Relaxed structures from a DFT study of Al on Cd's site at the intrinsic stacking fault on (111) in CdTe (F-43m)

They can include metastable forms and reference structures, such as a clean host or a free molecule. Learned potentials proposed many of the starting structures, and made any amorphous part.

A guest at one site (AlCd59Te60, charge +1), relaxed in r2SCAN:
120
Lattice="13.9106 -8.0313 0 0 16.0625 0 0 0 18.9464" pbc="T T T"
Cd 11.585 -4.014 0.009
Cd 13.906 0.005 0.009
Cd 11.598 4.017 0.009
Cd 9.277 8.037 0.009
Cd 2.315 12.041 0.009
Cd 6.957 12.041 0.009
Te 6.956 -4.011 2.848
Te 11.594 -4.019 2.848
Te 0.006 0.004 2.813
Te 4.636 -0.007 2.82
Te 9.266 0.004 2.814
Te 2.311 4.019 2.819
Te 6.961 4.019 2.82
Te 11.589 4.012 2.848
Te 0.004 8.031 2.848
Te 4.636 8.023 2.813
Te 9.269 8.031 2.848
Te 2.316 12.051 2.847
Cd 4.636 2.677 3.713
Cd 9.273 -5.354 3.787
Cd 2.314 -1.33 3.782
Cd 6.958 -1.33 3.782
Cd 11.583 -1.334 3.764
Cd 0.005 2.67 3.781
Cd 9.267 2.67 3.782
Cd 2.327 6.692 3.781
Cd 6.945 6.692 3.782
Cd 11.6 6.698 3.764
Cd -0.001 10.708 3.787
Cd 4.636 10.699 3.764
Te 9.273 -5.354 6.632
Te 2.316 -1.323 6.633
Te 6.956 -1.323 6.634
Te 11.586 -1.335 6.61
Te 0.011 2.668 6.633
Te 4.636 2.677 6.569
Te 9.261 2.668 6.634
Te 2.332 6.687 6.633
Te 6.94 6.687 6.633
Te 11.597 6.696 6.61
Te -0.001 10.708 6.632
Te 4.636 10.702 6.61
Cd 13.905 -2.674 7.538
Cd 9.278 5.357 7.538
Cd 4.636 13.38 7.538
Cd 9.276 -2.675 7.569
Cd 11.591 1.335 7.569
Cd 2.348 1.356 7.555
Cd 6.925 1.356 7.556
Cd 4.636 5.32 7.555
Cd 13.907 5.356 7.569
Cd 2.321 9.372 7.569
Cd 6.952 9.372 7.569
Cd 11.591 9.367 7.569
Te 11.628 -6.679 10.418
Te 9.243 -2.652 10.418
Te 13.889 -2.665 10.391
Te 11.555 1.352 10.418
Te 9.294 5.366 10.391
Te 2.324 9.331 10.418
Te 6.948 9.331 10.417
Te 0.03 13.411 10.418
Te 4.636 13.362 10.391
Te 2.459 1.42 10.468
Te 6.814 1.42 10.468
Te 4.636 5.192 10.468
Cd 9.273 -5.354 11.351
Cd 2.362 -1.349 11.386
Cd 6.91 -1.349 11.386
Cd 11.573 -1.327 11.374
Cd 0.013 2.721 11.386
Al 4.636 2.677 11.354
Cd 9.26 2.721 11.386
Cd 2.286 6.659 11.386
Cd 6.987 6.66 11.386
Cd 11.61 6.704 11.374
Cd -0.001 10.709 11.351
Cd 4.636 10.687 11.374
Te 4.636 2.677 14.026
Te 9.273 -5.354 14.196
Te 13.903 -5.344 14.214
Te 6.95 -1.349 14.214
Te 11.588 -1.336 14.212
Te 9.28 2.687 14.214
Te 2.306 6.694 14.214
Te 6.966 6.694 14.214
Te 11.595 6.695 14.212
Te -0.001 10.708 14.196
Te 4.636 10.704 14.211
Te 2.322 14.713 14.214
Cd 2.3 1.329 15.115
Cd 6.973 1.328 15.116
Cd 4.636 5.375 15.115
Cd 9.281 -2.686 15.166
Cd 13.898 -2.67 15.177
Cd 11.604 1.337 15.166
Cd 13.902 5.345 15.165
Cd 9.285 5.362 15.177
Cd 2.313 9.382 15.165
Cd 6.959 9.382 15.165
Cd 11.579 9.368 15.165
Cd 4.636 13.371 15.177
Te 2.34 1.351 17.949
Te 6.933 1.351 17.95
Te 4.636 5.329 17.949
Te 11.594 -6.688 17.999
Te 9.268 -2.677 18
Te 13.9 -2.671 18.006
Te 11.589 1.343 18
Te 9.283 5.36 18.006
Te 2.315 9.365 17.999
Te 6.957 9.366 17.999
Te 0.004 13.385 17.999
Te 4.636 13.374 18.006
Cd 0.017 0.01 18.914
Cd 4.636 -0.008 18.927
Cd 9.255 0.011 18.915
Cd 2.311 4.02 18.927
Cd 6.962 4.02 18.927
Cd 4.636 8.011 18.914

A guest at one site (AlCd59Te60, charge +1), relaxed in r2SCAN:
120
Lattice="13.9106 -8.0313 0 0 16.0625 0 0 0 18.9464" pbc="T T T"
Cd 11.605 -4.023 0.021
Cd 6.941 4.008 0.02
Cd 2.318 12.063 0.02
Te 4.651 -0.008 2.827
Te 9.288 -0.006 2.824
Te 13.908 0.016 2.823
Te 2.318 4.033 2.827
Te 11.579 4.006 2.823
Te 4.638 8.047 2.823
Te 9.258 8.026 2.823
Te 13.896 8.023 2.826
Te 6.967 12.038 2.823
Te 11.621 -4.032 2.872
Te 6.926 4 2.871
Te 2.318 12.082 2.871
Cd 6.979 -1.352 3.751
Cd 2.318 -1.291 3.77
Cd 11.606 -1.338 3.776
Cd 0.04 2.654 3.766
Cd 4.596 2.654 3.767
Cd 9.266 2.666 3.775
Cd 13.904 2.69 3.775
Cd 2.317 6.721 3.751
Cd 6.941 6.693 3.776
Cd 11.567 6.68 3.751
Cd 4.642 10.721 3.775
Cd 9.28 10.697 3.776
Te 9.309 -5.371 6.621
Te 11.624 -1.361 6.621
Te 6.974 -1.349 6.596
Te 9.238 2.661 6.62
Te 2.318 6.715 6.596
Te 6.923 6.671 6.62
Te 11.572 6.682 6.595
Te 0.003 10.747 6.62
Te 4.633 10.746 6.62
Te 2.319 -1.175 6.679
Te 0.141 2.596 6.678
Te 4.495 2.595 6.678
Cd 9.293 -2.688 7.57
Cd 4.67 -2.647 7.592
Al 2.317 1.339 7.57
Cd 6.942 1.297 7.592
Cd 11.592 1.338 7.56
Cd 9.253 5.343 7.57
Cd 0.043 5.364 7.592
Cd 4.593 5.363 7.591
Cd 13.88 5.387 7.59
Cd 11.605 9.327 7.593
Cd 2.317 9.393 7.571
Cd 6.956 9.37 7.56
Te 2.319 1.339 10.242
Te 4.648 -2.677 10.42
Te 9.274 -2.677 10.409
Te 6.961 1.328 10.42
Te 11.591 1.339 10.404
Te 0.005 5.365 10.42
Te 4.631 5.366 10.419
Te 9.272 5.354 10.409
Te 13.898 5.353 10.419
Te 2.318 9.371 10.409
Te 6.955 9.37 10.404
Te 11.585 9.36 10.42
Cd 13.891 -5.343 11.327
Cd 4.658 2.69 11.33
Cd 2.317 14.701 11.329
Cd 9.262 -5.348 11.371
Cd 6.968 -1.347 11.392
Cd 11.581 -1.331 11.371
Cd 9.284 2.683 11.37
Cd 2.318 6.707 11.392
Cd 6.966 6.699 11.371
Cd 11.58 6.685 11.391
Cd -0.001 10.696 11.37
Cd 4.636 10.696 11.37
Te 9.277 -5.355 14.208
Te 2.318 -1.32 14.168
Te 6.961 -1.342 14.226
Te 11.594 -1.341 14.208
Te 0.015 2.668 14.168
Te 4.62 2.668 14.169
Te 9.27 2.677 14.208
Te 2.318 6.7 14.225
Te 6.953 6.691 14.208
Te 11.586 6.69 14.225
Te 0 10.712 14.207
Te 4.635 10.712 14.207
Cd 11.602 -6.687 15.144
Cd 4.627 -2.672 15.143
Cd 6.946 1.345 15.144
Cd -0.001 5.343 15.144
Cd 4.637 5.344 15.144
Cd 0.009 13.391 15.143
Cd 9.283 -2.683 15.169
Cd 2.317 1.339 15.163
Cd 11.591 1.339 15.15
Cd 9.263 5.349 15.168
Cd 2.318 9.382 15.168
Cd 6.955 9.37 15.15
Te 11.593 -6.688 17.988
Te 9.288 -2.685 18.009
Te 13.907 -2.68 17.988
Te 2.318 1.339 17.995
Te 6.953 1.343 17.988
Te 11.591 1.339 17.987
Te 9.258 5.346 18.008
Te 4.639 5.351 17.988
Te 2.318 9.388 18.008
Te 6.954 9.37 17.987
Te 0.004 13.385 17.987
Te 4.632 13.385 17.988
Cd 6.956 -4.015 18.924
Cd 4.641 -0.003 18.921
Cd 9.274 -0.001 18.924
Cd 2.318 4.022 18.921
Cd 11.59 4.016 18.924
Cd 0 8.033 18.924
Cd 4.635 8.033 18.924
Cd 9.272 8.03 18.924
Cd 13.905 8.029 18.92

A guest at one site (AlCd59Te60, charge +1), relaxed in r2SCAN:
120
Lattice="13.9106 -8.0313 0 0 16.0625 0 0 0 18.9464" pbc="T T T"
Cd 11.57 -4.003 0.013
Cd 9.282 0.001 0.006
Cd 13.903 0.008 0.006
Cd 6.975 4.028 0.013
Cd 11.587 4.007 0.006
Cd 4.641 8.039 0.006
Cd 9.263 8.033 0.006
Cd 2.317 12.023 0.013
Cd 6.958 12.038 0.006
Te 6.948 -4.013 2.84
Te 11.581 -4.01 2.841
Te 0.019 0.012 2.787
Te 4.615 0.012 2.787
Te 9.267 0.004 2.839
Te 13.908 -0.006 2.839
Te 2.317 3.993 2.787
Te 6.964 4.022 2.841
Te 11.597 4.018 2.84
Te 4.636 8.025 2.839
Te 9.277 8.035 2.84
Te 2.317 12.036 2.841
Cd 13.902 -5.35 3.76
Cd 6.934 -1.327 3.764
Cd 11.586 -1.333 3.791
Cd 4.642 2.681 3.76
Cd 9.28 2.679 3.791
Cd 13.907 2.67 3.791
Cd 2.317 6.67 3.764
Cd 6.959 6.698 3.791
Cd 11.61 6.704 3.764
Cd 4.638 10.701 3.791
Cd 9.265 10.71 3.791
Cd 2.317 14.717 3.76
Te 9.273 -5.355 6.63
Te 13.904 -5.351 6.6
Te 6.942 -1.331 6.611
Te 11.593 -1.338 6.63
Te 4.641 2.68 6.6
Te 9.271 2.676 6.63
Te 13.908 2.679 6.63
Te 2.317 6.679 6.611
Te 6.952 6.693 6.63
Te 11.603 6.7 6.611
Te 4.636 10.71 6.63
Te 2.317 14.718 6.6
Cd 2.317 1.339 7.502
Cd 11.597 -6.69 7.573
Cd 4.631 -2.673 7.573
Cd 9.264 -2.672 7.555
Cd 6.948 1.341 7.573
Cd 11.591 1.339 7.575
Cd 0 5.348 7.573
Cd 4.634 5.348 7.573
Cd 9.281 5.359 7.555
Cd 2.317 9.36 7.555
Cd 6.954 9.37 7.575
Cd 0.003 13.39 7.573
Te 11.603 -6.682 10.43
Te 9.268 -2.674 10.406
Te 13.906 -2.692 10.43
Te 2.317 1.339 10.363
Te 6.942 1.349 10.43
Te 11.591 1.339 10.424
Te 4.639 5.339 10.43
Te 9.277 5.357 10.406
Te 2.317 9.365 10.406
Te 6.954 9.37 10.424
Te 0.014 13.391 10.43
Te 4.621 13.391 10.43
Cd 6.952 -1.337 11.343
Cd 2.317 6.691 11.343
Cd 11.593 6.694 11.343
Cd 9.271 -5.347 11.361
Cd 2.317 -1.303 11.351
Cd 11.584 -1.34 11.361
Cd 0.029 2.66 11.35
Cd 4.605 2.66 11.351
Cd 9.274 2.684 11.361
Cd 6.961 6.691 11.361
Cd 0.004 10.704 11.361
Cd 4.63 10.704 11.361
Te 9.306 -5.366 14.21
Te 11.618 -1.362 14.21
Te 6.969 -1.347 14.194
Te 9.238 2.666 14.21
Te 2.317 6.711 14.194
Te 6.927 6.67 14.21
Te 11.575 6.684 14.194
Te 0.005 10.744 14.21
Te 4.629 10.744 14.21
Te 2.317 -1.175 14.262
Te 0.14 2.596 14.262
Te 4.494 2.596 14.262
Al 2.317 1.339 15.148
Cd 11.591 1.339 15.144
Cd 6.954 9.37 15.144
Cd 9.29 -2.687 15.163
Cd 4.661 -2.648 15.176
Cd 6.942 1.302 15.176
Cd 9.255 5.344 15.163
Cd 0.036 5.362 15.176
Cd 4.598 5.362 15.176
Cd 13.883 5.383 15.176
Cd 11.603 9.333 15.176
Cd 2.317 9.39 15.163
Te 2.317 1.339 17.814
Te 11.584 -6.679 18
Te 9.262 -2.671 17.996
Te 13.894 -2.678 18
Te 11.591 1.339 17.985
Te 6.961 1.352 18
Te 4.651 5.354 18
Te 9.283 5.36 17.996
Te 2.317 9.358 17.996
Te 6.954 9.37 17.985
Te 0.007 13.373 18
Te 4.627 13.373 18
Cd 4.656 -0.012 18.899
Cd 2.317 4.04 18.899
Cd 13.889 8.02 18.898

A guest at one site (AlCd59Te60, charge +1), relaxed in r2SCAN:
120
Lattice="13.9106 -8.0313 0 0 16.0625 0 0 0 18.9464" pbc="T T T"
Te 6.952 -3.979 2.833
Te 11.626 -4.031 2.833
Te 9.291 -0.01 2.817
Te 11.559 4 2.833
Te 0.03 8.01 2.832
Te 9.244 8.011 2.832
Te 13.893 8.021 2.816
Te 4.637 8.051 2.816
Te 2.321 12.084 2.832
Te 4.637 0.163 2.893
Te 2.459 3.935 2.893
Te 6.815 3.935 2.893
Cd 9.275 -5.354 3.772
Cd 11.613 -1.35 3.78
Cd 2.292 -1.309 3.801
Cd 6.982 -1.31 3.8
Cd 0.012 2.638 3.801
Cd 9.262 2.64 3.8
Al 4.637 2.678 3.782
Cd 2.357 6.703 3.801
Cd 6.917 6.702 3.8
Cd 11.571 6.681 3.779
Cd 0 10.708 3.772
Cd 4.637 10.733 3.779
Te 4.637 2.677 6.447
Te 9.273 -5.354 6.612
Te 13.903 -5.343 6.624
Te 6.95 -1.35 6.624
Te 11.586 -1.335 6.614
Te 9.281 2.688 6.624
Te 2.306 6.694 6.625
Te 6.967 6.694 6.624
Te 11.598 6.696 6.613
Te 0 10.709 6.612
Te 4.636 10.702 6.614
Te 2.324 14.713 6.624
Cd 2.296 1.327 7.534
Cd 6.978 1.326 7.535
Cd 4.637 5.378 7.533
Cd 9.281 -2.683 7.579
Cd 13.892 -2.666 7.585
Cd 11.601 1.335 7.579
Cd 13.903 5.348 7.579
Cd 9.291 5.365 7.585
Cd 2.316 9.38 7.579
Cd 6.956 9.38 7.579
Cd 11.582 9.366 7.579
Cd 4.637 13.365 7.585
Te 4.637 -2.677 10.418
Te 9.276 -2.673 10.417
Te 2.334 1.348 10.375
Te 6.939 1.348 10.375
Te 11.59 1.335 10.417
Te 4.637 5.337 10.374
Te 0 5.354 10.418
Te 9.274 5.354 10.418
Te 13.909 5.358 10.417
Te 2.322 9.37 10.417
Te 6.951 9.37 10.417
Te 11.594 9.367 10.417
Cd 9.274 -5.354 11.362
Cd 2.319 -1.329 11.352
Cd 6.955 -1.329 11.352
Cd 11.595 -1.34 11.378
Cd 0.009 2.673 11.352
Cd 4.636 2.678 11.373
Cd 9.265 2.673 11.352
Cd 2.327 6.687 11.352
Cd 6.947 6.687 11.352
Cd 11.589 6.691 11.378
Cd 0 10.709 11.362
Cd 4.637 10.712 11.378
Te 9.273 -5.354 14.204
Te 2.316 -1.336 14.2
Te 6.958 -1.336 14.2
Te 11.609 -1.348 14.222
Te 0 2.674 14.2
Te 4.637 2.677 14.21
Te 9.273 2.674 14.2
Te 2.321 6.694 14.2
Te 6.952 6.694 14.2
Te 11.575 6.683 14.222
Te 0 10.709 14.204
Te 4.637 10.728 14.221
Cd 9.278 -2.677 15.142
Cd 2.314 1.337 15.139
Cd 6.959 1.337 15.14
Cd 11.594 1.335 15.142
Cd 4.637 5.359 15.139
Cd 13.906 5.354 15.142
Cd 2.32 9.374 15.142
Cd 6.953 9.374 15.142
Cd 11.589 9.367 15.142
Cd 4.637 -2.654 15.17
Cd 0.019 5.343 15.171
Cd 9.254 5.343 15.17
Te 9.286 -2.685 17.987
Te 4.637 -2.642 18.025
Te 2.304 1.33 17.991
Te 6.969 1.33 17.992
Te 11.606 1.332 17.987
Te 0.031 5.336 18.026
Te 9.243 5.337 18.025
Te 13.897 5.346 17.987
Te 4.637 5.372 17.991
Te 2.317 9.386 17.987
Te 6.956 9.385 17.987
Te 11.578 9.363 17.987
Cd 6.96 -4.002 18.935
Cd 11.601 -4.026 18.934
Cd 4.637 0.045 18.931
Cd 9.296 -0.013 18.919
Cd 2.359 3.993 18.931
Cd 6.916 3.993 18.93
Cd 11.583 4.005 18.935
Cd 0.014 8.029 18.934
Cd 9.259 8.029 18.934
Cd 13.887 8.019 18.918
Cd 4.636 8.059 18.919
Cd 2.313 12.061 18.934

A guest at one site (AlCd59Te60, charge +1), relaxed in r2SCAN:
120
Lattice="13.9106 -8.0313 0 0 16.0625 0 0 0 18.9464" pbc="T T T"
Cd 11.629 -4.008 0.016
Cd 4.625 -0.037 0.016
Cd 2.28 4.024 0.016
Cd 11.566 4.044 0.016
Cd 9.285 7.995 0.017
Cd 2.344 12.074 0.016
Te -0.001 0 2.658
Te 6.945 -4.01 2.831
Te 11.577 -4.016 2.839
Te 4.642 0.012 2.839
Te 9.273 0 2.823
Te 2.331 4.015 2.839
Te 6.963 4.021 2.832
Te 11.598 4.004 2.839
Te -0.001 8.021 2.832
Te 4.636 8.031 2.823
Te 9.266 8.043 2.839
Te 2.31 12.035 2.839
Cd 13.909 -5.33 3.741
Cd 2.339 -1.351 3.742
Cd 11.571 6.682 3.74
Cd 9.253 -5.343 3.796
Cd 6.964 -1.338 3.79
Cd 11.586 -1.329 3.79
Cd 4.655 2.688 3.796
Cd 9.267 2.668 3.79
Cd 13.909 2.655 3.796
Cd 2.323 6.702 3.79
Cd 6.944 6.692 3.79
Cd 4.641 10.7 3.79
Te 9.267 -5.351 6.625
Te 2.297 -1.327 6.577
Te 6.952 -1.333 6.623
Te 11.588 -1.343 6.623
Te -0.001 2.654 6.576
Te 4.641 2.68 6.625
Te 9.278 2.676 6.624
Te 2.321 6.689 6.623
Te 6.956 6.698 6.624
Te 11.611 6.704 6.576
Te -0.001 10.702 6.625
Te 4.631 10.708 6.623
Cd 4.621 -2.668 7.546
Cd -0.001 5.337 7.546
Cd 9.288 5.363 7.546
Cd 11.587 -6.69 7.558
Cd 9.268 -2.676 7.58
Cd 2.322 1.341 7.558
Cd 6.958 1.342 7.581
Cd 11.593 1.334 7.58
Cd 4.641 5.355 7.581
Cd 2.316 9.365 7.581
Cd 6.951 9.374 7.58
Cd -0.001 13.381 7.558
Te 11.593 -6.693 10.403
Te 4.631 -2.674 10.396
Te 9.273 -2.686 10.424
Te 2.316 1.337 10.403
Te 6.946 1.342 10.425
Te 11.598 1.344 10.424
Te -0.001 5.349 10.396
Te 4.635 5.346 10.424
Te 9.277 5.357 10.396
Te 2.31 9.375 10.424
Te 6.962 9.373 10.424
Te -0.001 13.387 10.403
Cd 2.316 -1.338 11.345
Cd -0.001 2.676 11.344
Cd 11.592 6.693 11.345
Cd 9.284 -5.361 11.384
Cd 6.952 -1.341 11.352
Cd 11.594 -1.339 11.351
Cd 4.624 2.67 11.384
Cd 9.272 2.68 11.352
Cd 2.314 6.692 11.351
Cd 6.956 6.69 11.351
Cd -0.001 10.722 11.384
Cd 4.637 10.712 11.351
Te 9.304 -5.372 14.243
Te 2.332 -1.347 14.202
Te 6.967 -1.348 14.202
Te 11.592 -1.322 14.201
Te -0.001 2.694 14.201
Te 4.605 2.659 14.243
Te 9.258 2.67 14.202
Te 2.316 6.709 14.202
Te 6.941 6.684 14.201
Te 11.576 6.684 14.202
Te -0.001 10.744 14.242
Te 4.65 10.701 14.202
Cd 11.632 -6.717 15.142
Cd 4.657 -2.69 15.135
Cd 9.288 -2.679 15.149
Cd 13.909 -2.652 15.135
Cd 2.277 1.315 15.144
Cd 6.945 1.326 15.148
Cd 11.585 1.353 15.149
Cd 9.25 5.342 15.136
Cd 4.62 5.352 15.149
Cd 2.324 9.384 15.148
Cd 6.964 9.357 15.149
Cd -0.001 13.433 15.143
Te 4.652 -2.687 17.98
Te 9.302 -2.698 17.994
Te 6.921 1.324 17.994
Te 11.595 1.375 17.994
Te 4.606 5.333 17.994
Te 9.256 5.345 17.98
Te -0.001 5.373 17.98
Te 2.314 9.405 17.994
Te 6.988 9.355 17.994
Te 11.731 -6.774 18.052
Te 2.176 1.257 18.053
Te -0.001 13.548 18.052
Al 13.909 -8.031 18.94
Cd 6.975 -4.028 18.944
Cd 9.273 0 18.931
Cd 13.909 0.024 18.944
Cd 6.934 4.004 18.944
Cd 4.636 8.031 18.931
